Relaxed surfaces of HoCu2Ge2 (I4/mmm)

Miller indices refer to the conventional cell with roughly a = 4.0 Å, c = 10.3 Å. A slab's termination, or an adsorbate's site, needn't be the most stable one. Unless it was free, the lattice is the bulk crystal's, which may come from another functional.

A (100) slab (10 Cu, 10 Ge and 5 Ho atoms), relaxed in RPBE:
25
Lattice="4.0832 0 0 0 10.4687 0 0 0 23.5064" pbc="T T F"
Ge 0 3.963 7.41
Ge 0 6.506 7.41
Cu 2.042 2.714 7.76
Cu 2.042 7.754 7.76
Ho 0 0 7.943
Ge 2.042 1.279 9.7
Cu 0 2.717 9.657
Ho 2.042 5.234 9.663
Cu 0 7.752 9.657
Ge 2.042 9.19 9.7
Ho 0 0 11.753
Cu 2.042 2.622 11.753
Ge 0 4.004 11.753
Ge 0 6.464 11.753
Cu 2.042 7.846 11.753
Ge 2.042 1.279 13.806
Cu 0 2.717 13.849
Ho 2.042 5.234 13.843
Cu 0 7.752 13.849
Ge 2.042 9.19 13.806
Ho 0 0 15.564
Cu 2.042 2.714 15.747
Cu 2.042 7.754 15.747
Ge 0 3.963 16.097
Ge 0 6.506 16.097

A (100) slab with H added as an adsorbate (20 Cu, 20 Ge, 1 H and 10 Ho atoms), relaxed in RPBE with the first 30 atoms held:
51
Lattice="8.1664 0 0 0 10.4687 0 0 0 23.5064" pbc="T T F"
Ge 0 3.963 6.16
Ge 4.083 3.963 6.16
Ge 0 6.506 6.16
Ge 4.083 6.506 6.16
Cu 2.042 2.714 6.51
Cu 6.125 2.714 6.51
Cu 2.042 7.754 6.51
Cu 6.125 7.754 6.51
Ho 0 0 6.693
Ho 4.083 0 6.693
Cu 0 2.717 8.407
Cu 4.083 2.717 8.407
Ho 2.042 5.234 8.413
Ho 6.125 5.234 8.413
Cu 0 7.752 8.407
Cu 4.083 7.752 8.407
Ge 2.042 1.279 8.45
Ge 6.125 1.279 8.45
Ge 2.042 9.19 8.45
Ge 6.125 9.19 8.45
Ho 0 0 10.503
Ho 4.083 0 10.503
Cu 2.042 2.622 10.503
Cu 6.125 2.622 10.503
Ge 0 4.004 10.503
Ge 4.083 4.004 10.503
Ge 0 6.464 10.503
Ge 4.083 6.464 10.503
Cu 2.042 7.846 10.503
Cu 6.125 7.846 10.503
Ge 2.042 1.27 12.45
Ge 6.125 1.235 12.532
Cu 4.086 2.681 12.583
Cu 8.163 2.681 12.583
Ho 2.042 5.127 12.631
Ho 6.125 5.205 12.588
Cu 0.003 7.738 12.633
Cu 4.08 7.738 12.633
Ge 2.042 9.195 12.567
Ge 6.125 9.176 12.607
Ho 0.096 0.125 14.349
Ho 3.987 0.125 14.349
Cu 2.042 7.631 14.428
Cu 6.125 2.656 14.478
Cu 6.125 7.679 14.493
Cu 2.042 2.508 14.635
Ge 0.004 3.888 14.818
Ge 4.079 3.888 14.818
Ge 4.093 6.411 14.846
Ge 8.157 6.411 14.846
H 2.042 0.928 15.414

A (100) slab with H added as an adsorbate (20 Cu, 20 Ge, 1 H and 10 Ho atoms), relaxed in RPBE with the first 30 atoms held:
51
Lattice="8.1664 0 0 0 10.4687 0 0 0 23.5064" pbc="T T F"
Ge 0 3.963 6.16
Ge 4.083 3.963 6.16
Ge 0 6.506 6.16
Ge 4.083 6.506 6.16
Cu 2.042 2.714 6.51
Cu 6.125 2.714 6.51
Cu 2.042 7.754 6.51
Cu 6.125 7.754 6.51
Ho 0 0 6.693
Ho 4.083 0 6.693
Cu 0 2.717 8.407
Cu 4.083 2.717 8.407
Ho 2.042 5.234 8.413
Ho 6.125 5.234 8.413
Cu 0 7.752 8.407
Cu 4.083 7.752 8.407
Ge 2.042 1.279 8.45
Ge 6.125 1.279 8.45
Ge 2.042 9.19 8.45
Ge 6.125 9.19 8.45
Ho 0 0 10.503
Ho 4.083 0 10.503
Cu 2.042 2.622 10.503
Cu 6.125 2.622 10.503
Ge 0 4.004 10.503
Ge 4.083 4.004 10.503
Ge 0 6.464 10.503
Ge 4.083 6.464 10.503
Cu 2.042 7.846 10.503
Cu 6.125 7.846 10.503
Ge 6.125 1.273 12.501
Ge 6.125 9.196 12.501
Ge 2.042 1.256 12.58
Cu 0.009 2.697 12.606
Cu 4.075 2.697 12.606
Ho 2.042 5.234 12.585
Ho 6.125 5.234 12.581
Cu 0.009 7.772 12.606
Cu 4.075 7.772 12.606
Ge 2.042 9.212 12.58
Ho 4.237 0 14.376
Ho 8.013 0 14.376
Cu 6.125 2.795 14.417
Cu 6.125 7.673 14.417
Cu 2.042 2.704 14.498
Cu 2.042 7.765 14.498
Ge 0.025 3.976 14.84
Ge 4.059 3.976 14.84
Ge 0.025 6.493 14.84
Ge 4.059 6.493 14.84
H 6.125 0 15.493
